Relaxed point defects in Sn3GeO8 (Immm)

Each is one defect in a periodic cell, named by the atoms that it adds and removes. Nearby atoms may have rearranged, and its site needn't be the most stable one. Unless it was free, the lattice is the bulk crystal's, which may come from another functional.

One O vacancy (Ge8O63Sn24, charge +2), loosely relaxed in r2SCAN:
95
Lattice="6.2384 6.6089 -6.6271 6.2384 6.6089 6.6271 6.2384 -6.6089 -6.6271" pbc="T T T"
Sn 10.902 0 -9.963
O 12.499 1.322 -10.02
Sn 9.36 3.306 -9.932
O 11.039 3.293 -8.696
O 13.932 3.257 -8.7
O 7.912 -0.001 -7.898
O 10.831 -0.001 -7.88
Ge 9.355 0 -6.659
O 6.264 -4.648 -6.561
Sn 7.804 -3.298 -6.628
O 9.372 -1.982 -6.646
Sn 12.454 0.001 -6.555
O 9.372 1.982 -6.648
O 12.482 1.993 -6.612
Sn 7.804 3.298 -6.628
Sn 10.938 3.308 -6.622
Sn 14.04 3.292 -6.616
O 6.263 4.648 -6.56
O 12.492 4.608 -6.628
O 15.595 4.644 -6.63
O 9.361 4.709 -6.59
O 7.905 0.001 -5.423
O 10.784 0.002 -5.389
O 10.835 6.61 -5.436
O 14.153 6.61 -5.38
O 17.027 6.61 -5.416
O 4.784 -3.293 -4.553
O 7.695 -3.291 -4.572
O 4.784 3.291 -4.553
O 7.694 3.29 -4.572
O 11.025 3.299 -4.551
O 13.928 3.283 -4.542
O 9.289 5.336 -3.458
O 9.29 7.884 -3.456
Sn 4.7 0 -3.38
Sn 7.808 0 -3.35
Sn 10.892 0.001 -3.355
O 6.26 5.287 -3.394
Ge 6.246 -3.282 -3.326
Sn 9.351 -3.306 -3.32
O 6.253 -1.344 -3.336
O 9.35 -1.31 -3.337
O 6.253 1.345 -3.334
O 9.35 1.311 -3.335
Sn 3.122 3.303 -3.305
Ge 6.247 3.282 -3.326
Sn 9.351 3.307 -3.321
Ge 12.474 3.313 -3.305
O 12.461 5.271 -3.326
O 15.594 5.303 -3.33
Sn 10.894 6.609 -3.35
Sn 14.035 6.609 -3.322
O 12.461 7.948 -3.325
O 15.594 7.915 -3.328
Ge 12.475 9.906 -3.305
O 3.124 -1.29 -3.23
O 3.124 1.29 -3.228
O 12.474 1.329 -3.238
Sn 7.772 6.609 -3.087
O 4.801 3.318 -2.068
O 11.011 3.323 -2.062
O 13.927 3.299 -2.056
O 7.694 3.355 -2.073
O 11.011 9.896 -2.061
O 13.928 9.922 -2.056
O 4.702 0 -1.328
O 7.914 -0.001 -1.268
O 10.722 0 -1.304
O 10.776 6.609 -1.274
O 1.683 -0.001 -1.06
O 7.9 6.608 -1.135
Ge 3.323 0 -0.185
Sn 12.323 0 -0.144
Sn 12.482 6.609 -0.054
Sn 6.305 0 -0.008
Ge 9.32 0 -0.008
O 3.122 1.9 0.036
O 6.254 2.001 -0.002
O 9.356 1.965 -0.006
Sn 4.7 3.301 0.005
Sn 7.801 3.317 0.011
Sn 10.92 3.305 0.012
O 6.244 4.617 0.018
O 12.475 4.6 -0.015
O 9.363 4.66 0.022
O 9.363 8.558 0.021
O 12.474 8.618 -0.017
Sn 10.919 9.913 0.012
Ge 9.375 6.609 0.051
O 10.835 6.61 1.223
O 7.912 6.61 1.292
O 4.788 3.309 2.077
O 7.69 3.325 2.085
Sn 7.802 6.609 3.336
O 6.235 5.281 3.388
